Relaxed structures from a DFT study of the reaction S-S + HF → S-F + H-S of one molecule with one S-S bond in amorphous GeS2

They can include metastable forms, forms that only their symmetry keeps from distorting, and reference structures, such as a clean host or a free molecule. Many lattices were held, and may come from another functional. Learned potentials proposed many of the starting structures, and made any amorphous part.

A cell of the film after the reaction (1 F, 34 Ge, 1 H and 68 S atoms), relaxed in r2SCAN+rVV10:
104
Lattice="13.7177 0.3392 -0.3942 0.3244 13.7285 0.0822 -0.3886 0.0841 14.7193" pbc="T T T"
S 10.004 8.041 0.009
S 12.755 10.002 -0.026
S 13.02 2.49 0.121
S 2.174 10.666 0.157
Ge 4.921 7.408 0.348
S 2.86 6.513 0.577
S 6.824 6.317 0.696
S 10.256 4.435 0.856
Ge 8.655 13.141 0.954
Ge 8.587 3.022 1.184
S 12.942 6.561 1.194
Ge 11.84 8.511 1.27
S 9.456 11.158 1.318
S 2.489 0.323 1.367
S 9.878 1.02 1.42
S 4.43 3.378 1.414
S 6.406 0.187 1.708
S 5.2 9.199 1.661
S 13.209 12.954 2.08
Ge 0.418 0.977 2.247
Ge 3.311 5.111 2.226
S 11.102 3.902 2.637
S 7.554 3.627 3.053
S 1.533 4.276 3.303
S 9.21 6.812 3.276
Ge 11.617 13.759 3.281
S 11.737 9.256 3.374
Ge 0.269 6.096 3.554
S 4.785 6.054 3.617
Ge 6.425 0.204 3.932
Ge 9.359 4.684 3.867
S 1.478 7.911 4.017
H 4.436 9.516 4.015
S 4.606 1.429 4.23
S 10.488 12.123 4.272
S 11.9 1.71 4.54
Ge 10.97 7.477 4.477
S 6.216 11.845 4.576
S 12.629 6.029 4.897
Ge 3.401 7.239 4.91
S 8.09 1.113 5.118
S 4.172 9.291 5.324
Ge 9.535 13.102 6.038
S 9.597 4.412 6.062
S 6.748 6.969 6.22
S 0.31 12.124 6.228
Ge 12.478 0.487 6.326
Ge 4.72 1.85 6.407
S 10.124 8.096 6.445
S 6.15 3.578 6.65
S 2.574 2.339 6.685
S 3.206 6.146 6.846
Ge 6.37 12.053 6.775
Ge 8.776 6.353 6.892
Ge 5.332 5.559 7.268
S 8.49 11.602 7.287
S 10.97 13.77 7.562
S 5.634 0.294 7.736
S 13.39 1.818 7.85
S 5.272 10.427 7.869
Ge 1.037 11.607 8.28
Ge 1.871 1.143 8.425
S 1.591 9.454 8.37
S 2.864 12.778 8.753
S 13.36 4.994 8.918
S 10.32 3.16 9.086
S 8.998 6.322 9.108
F 5.663 11.057 9.345
S 12.08 8.455 9.37
S 5.301 5.896 9.477
S 13.195 11.966 9.503
Ge 0.087 9.497 10.037
S 2.648 2.386 10.071
Ge 7.324 5.228 10.15
S 7.084 3.008 10.336
Ge 12.002 3.91 10.325
Ge 13.023 6.678 10.332
S 9.341 13.72 10.454
Ge 9.141 2.202 10.698
S 12.922 2.048 11.134
S 1.323 6.991 11.481
S 11.649 5.61 11.748
S 0.936 8.941 12.022
Ge 2.251 1.607 12.139
S 7.844 6.141 12.145
S 9.54 10.667 12.209
Ge 9.742 12.878 12.481
S 1.598 13.365 12.512
S 9.842 2.808 12.719
S 4.471 5.097 12.688
Ge 11.77 1.707 13.045
Ge 11.23 8.986 12.971
S 4.28 1.564 13.097
S 4.334 8.571 13.134
S 1.47 3.402 13.247
S 11.743 13.222 13.34
S 7.863 13.531 13.517
Ge 6.471 5.141 13.585
Ge 3.559 3.482 13.958
S 4.711 12.207 14.009
S 6.891 2.991 14.123
Ge 8.131 10.046 14.23
Ge 2.569 12.806 14.462
Ge 3.922 10.245 14.559

A cell of the film with the gas or its products, at a minimum along the reaction's path (1 F, 34 Ge, 1 H and 68 S atoms), relaxed in r2SCAN+rVV10:
104
Lattice="14.2272 -0.506 -0.2694 -0.4962 14.2241 -0.0402 -0.2698 -0.0432 13.937" pbc="T T T"
Ge 9.961 1.54 0.114
Ge 12.819 3.199 0.163
Ge 2.528 8.872 0.153
Ge 6.904 1.446 0.288
S 8.626 10.119 0.733
S 13.59 1.181 0.767
S 4.79 1.532 0.88
S -0.027 5.367 1.052
S 8.727 6.367 1.123
S 10.949 3.304 1.344
S 11.895 8.655 1.256
Ge 11.077 6.158 1.516
S 5.783 8.122 1.507
S 5.477 11.872 1.593
S 8.368 1.111 1.831
Ge 8.011 8.267 1.89
S 5.447 4.943 1.963
S -0.322 12.213 2.194
S 2.677 9.434 2.336
Ge 4.875 9.885 2.447
Ge 4.567 3.001 2.555
S 2.362 2.651 2.671
Ge 12.576 10.208 2.816
S 2.115 6.245 3.615
Ge 1.227 11.378 3.731
Ge 5.903 12.274 3.726
S 11.434 6.291 3.833
S 10.708 10.92 3.79
S 12.061 0.159 3.907
S 13.641 3.438 3.863
S 8.062 12.692 3.918
Ge 6.231 4.914 4.077
S 8.318 8.489 4.08
Ge 1.636 4.136 4.156
S 8.415 4.7 4.382
S -0.237 9.673 4.403
S 4.606 13.92 4.432
S 5.531 2.854 4.548
S 5.316 10.294 4.584
Ge 9.47 6.661 4.681
Ge 11.38 12.552 5.138
Ge 13.124 1.698 5.155
S 5.428 6.57 5.344
Ge 3.243 6.175 5.538
S 8.258 1.317 6.011
Ge 8.084 13.332 6.035
S 2.566 4.14 6.19
S 13.284 11.97 6.187
S 0.738 1.317 6.369
S 11.515 2.382 6.522
Ge 4.756 13.489 6.61
S 9.547 7.397 6.826
S 2.533 7.825 6.877
S 2.875 12.352 6.864
S 10.016 12.723 6.915
S 13.078 5.816 6.979
S 6.531 12.264 7.217
S 13.997 -0.507 7.323
S 7.054 4.071 7.614
Ge 7.166 1.865 7.855
Ge 12.434 3.874 7.893
S 5.076 1.046 7.951
Ge 11.243 6.574 8.01
S 5.785 8.374 8.227
H 12.283 11.265 8.259
Ge 3.817 7.472 8.659
S 10.723 4.66 9.086
S 3.858 5.284 9.05
S 0.809 10.962 9.088
F 11.909 11.457 9.104
Ge 2.652 12.213 9.063
S -0.184 3.224 9.204
S 12.056 8.177 9.376
S 8.657 9.347 9.403
Ge 5.959 4.666 9.468
S 8.441 1.304 9.629
S 2.572 -0.089 10.049
S 4.59 11.557 9.985
Ge 6.954 8.091 10.095
S 2.687 8.36 10.362
S 5.237 2.927 10.688
S 7.359 5.948 10.65
Ge 10.396 8.849 10.707
S 0.378 11.073 11.087
S 13.4 -0.25 11.196
S 0.124 6.132 11.207
Ge 4.135 9.78 11.23
Ge 7.046 1.781 11.274
Ge -0.248 3.957 11.285
Ge 0.565 13.28 11.412
S 6.054 8.946 11.942
S 11.975 3.115 11.951
S 10.958 10.581 12.033
S 1.402 2.999 12.423
S 9.792 7.452 12.352
S 6.483 -0.006 12.461
S 7.821 3.018 13.025
Ge 0.275 1.194 13.17
S 3.303 10.547 13.151
Ge 0.606 6.528 13.323
S 1.234 13.775 13.493
S 0.115 8.694 13.577
Ge 10.14 9.269 13.643
S 2.813 6.7 13.749

A cell of the film with the gas or its products, at a minimum along the reaction's path (1 F, 34 Ge, 1 H and 68 S atoms), relaxed in r2SCAN+rVV10:
104
Lattice="14.2272 -0.506 -0.2694 -0.4962 14.2241 -0.0402 -0.2698 -0.0432 13.937" pbc="T T T"
Ge 10.008 1.439 0.214
Ge 6.953 1.358 0.33
Ge 12.789 3.202 0.293
Ge 2.52 8.85 0.257
S 8.485 10.089 0.654
S 13.682 1.227 0.844
S 4.842 1.461 0.915
S 8.659 6.323 1.023
S 11.753 8.587 1.092
S -0.132 5.41 1.248
Ge 10.998 6.077 1.421
S 10.931 3.204 1.492
S 5.737 8.034 1.53
S 5.462 11.795 1.665
Ge 7.967 8.214 1.822
S 8.386 0.969 1.889
S 5.412 4.861 2.047
S -0.16 12.007 2.017
S 2.716 9.318 2.455
Ge 4.894 9.798 2.517
Ge 4.628 2.877 2.63
Ge 12.63 10.086 2.605
S 2.428 2.471 2.769
S 10.793 10.973 3.498
S 2.191 6.083 3.659
S 11.429 6.269 3.729
Ge 1.203 11.166 3.742
Ge 5.948 12.163 3.792
S 8.112 12.546 3.946
S 13.695 3.385 3.976
S 8.366 8.494 3.982
S 12.009 0.184 4.062
Ge 6.271 4.819 4.128
S -0.282 9.363 4.123
Ge 1.689 3.982 4.217
S 8.466 4.678 4.347
S 5.671 2.72 4.583
Ge 9.484 6.662 4.612
S 5.368 10.182 4.649
S 4.699 13.812 4.563
Ge 11.492 12.421 5.04
Ge 13.01 1.751 5.336
S 5.473 6.429 5.455
Ge 3.285 6.024 5.595
S 13.551 11.842 5.726
H 13.152 10.589 6.032
S 8.442 1.056 6.127
Ge 8.194 13.049 6.1
S 2.643 3.971 6.238
S 11.394 2.716 6.528
S 9.48 7.463 6.739
Ge 4.865 13.303 6.722
S 10.113 12.217 6.838
S 13.037 6.043 6.935
S 2.475 7.658 6.893
S 2.968 12.176 6.927
S 0.333 1.383 7.004
S 6.624 12.031 7.296
S 7.135 3.882 7.58
S 13.265 -0.329 7.687
Ge 7.314 1.686 7.928
Ge 12.429 4.119 7.924
Ge 11.203 6.778 7.961
S 5.236 0.844 8.09
S 5.665 8.418 8.218
F 12.357 0.641 8.655
Ge 3.767 7.401 8.679
S 3.928 5.212 9.069
Ge 2.614 12.169 9.109
S 10.758 4.919 9.161
S 0.725 10.99 9.174
S -0.118 3.625 9.283
S 11.955 8.475 9.257
S 8.514 9.415 9.338
Ge 6.046 4.587 9.406
S 8.599 1.275 9.732
S 2.487 -0.049 9.889
Ge 6.884 8.072 10.037
S 4.504 11.562 10.154
S 2.606 8.299 10.359
S 7.474 5.945 10.457
Ge 10.27 8.955 10.627
S 5.353 2.896 10.711
Ge 13.85 3.677 11.13
S 0.281 11.223 11.163
S 13.444 -0.056 11.28
Ge 7.148 1.743 11.329
Ge 4.067 9.69 11.268
Ge 0.573 13.439 11.405
S -0.252 6.387 11.469
S 5.967 8.773 11.936
S 10.775 10.678 11.984
S 11.903 3.117 12.079
S 9.71 7.49 12.215
S 6.527 -0.054 12.476
S 1.352 3.272 12.479
S 7.894 2.944 13.113
Ge 0.365 1.375 13.217
S 3.29 10.487 13.2
S 1.377 13.981 13.428
Ge 0.443 6.631 13.536
Ge 9.998 9.285 13.548
S 2.684 6.667 13.783
S 0.076 8.809 13.859

A cell of the film after the reaction (1 F, 34 Ge, 1 H and 68 S atoms), relaxed in r2SCAN+rVV10:
104
Lattice="14.2272 -0.506 -0.2694 -0.4962 14.2241 -0.0402 -0.2698 -0.0432 13.937" pbc="T T T"
Ge 9.967 1.54 0.231
Ge 6.915 1.446 0.34
Ge 12.772 3.264 0.303
Ge 2.516 8.909 0.255
S 8.485 10.139 0.637
S 13.649 1.284 0.861
S 4.802 1.532 0.921
S 8.653 6.375 1.02
S 11.748 8.64 1.089
S -0.14 5.468 1.251
Ge 10.994 6.134 1.423
S 10.916 3.286 1.509
S 5.732 8.098 1.523
S 5.455 11.86 1.661
Ge 7.963 8.27 1.814
S 8.344 1.077 1.907
S -0.182 12.075 1.996
S 5.378 4.926 2.053
S 2.714 9.382 2.453
Ge 4.892 9.862 2.514
Ge 4.589 2.945 2.64
Ge 12.617 10.151 2.594
S 2.392 2.534 2.784
S 10.776 11.032 3.486
S 2.161 6.149 3.664
S 11.415 6.328 3.733
Ge 1.195 11.247 3.714
Ge 5.938 12.231 3.787
S 8.099 12.626 3.941
S 13.661 3.449 3.985
S 8.355 8.552 3.975
S 11.975 0.246 4.056
Ge 6.244 4.882 4.131
S -0.284 9.44 4.112
Ge 1.656 4.05 4.228
S 8.44 4.736 4.342
S 5.637 2.788 4.592
Ge 9.466 6.716 4.61
S 5.366 10.248 4.644
S 4.683 13.876 4.56
Ge 11.471 12.48 5.029
Ge 12.983 1.803 5.336
S 5.448 6.497 5.455
Ge 3.259 6.095 5.598
S 13.535 11.91 5.702
H 13.151 10.648 5.987
S 8.422 1.122 6.137
Ge 8.178 13.116 6.099
S 2.611 4.046 6.248
S 11.373 2.755 6.544
S 9.467 7.508 6.738
Ge 4.846 13.368 6.721
S 10.095 12.274 6.83
S 13.026 6.075 6.932
S 2.457 7.737 6.889
S 2.942 12.25 6.926
S 0.316 1.431 6.99
S 6.605 12.096 7.292
S 7.105 3.946 7.579
S 13.258 -0.289 7.679
Ge 7.291 1.753 7.937
Ge 12.416 4.156 7.932
Ge 11.192 6.815 7.953
S 5.215 0.904 8.096
S 5.649 8.49 8.216
F 12.356 0.679 8.657
Ge 3.749 7.477 8.676
S 3.901 5.287 9.063
Ge 2.585 12.242 9.109
S 10.743 4.964 9.162
S 11.95 8.51 9.244
S 0.701 11.055 9.172
S -0.132 3.665 9.295
S 8.511 9.467 9.334
Ge 6.015 4.655 9.403
S 8.574 1.354 9.745
S 2.451 0.018 9.898
Ge 6.87 8.139 10.034
S 4.478 11.64 10.152
S 2.589 8.372 10.358
S 7.446 6.009 10.455
Ge 10.268 8.988 10.615
S 5.321 2.966 10.709
Ge 13.833 3.724 11.14
S 0.263 11.277 11.163
S 13.406 -0.009 11.303
Ge 7.118 1.824 11.338
Ge 4.05 9.764 11.263
Ge 0.54 13.495 11.414
S -0.256 6.434 11.47
S 5.955 8.853 11.928
S 10.791 10.703 11.97
S 11.881 3.178 12.09
S 9.702 7.526 12.206
S 6.504 0.029 12.49
S 1.327 3.313 12.495
S 7.85 3.037 13.122
Ge 0.333 1.421 13.237
S 3.277 10.552 13.199
S 1.348 14.03 13.438
Ge 0.437 6.687 13.536
Ge 9.996 9.324 13.535
S 2.679 6.724 13.783
S 0.072 8.865 13.857
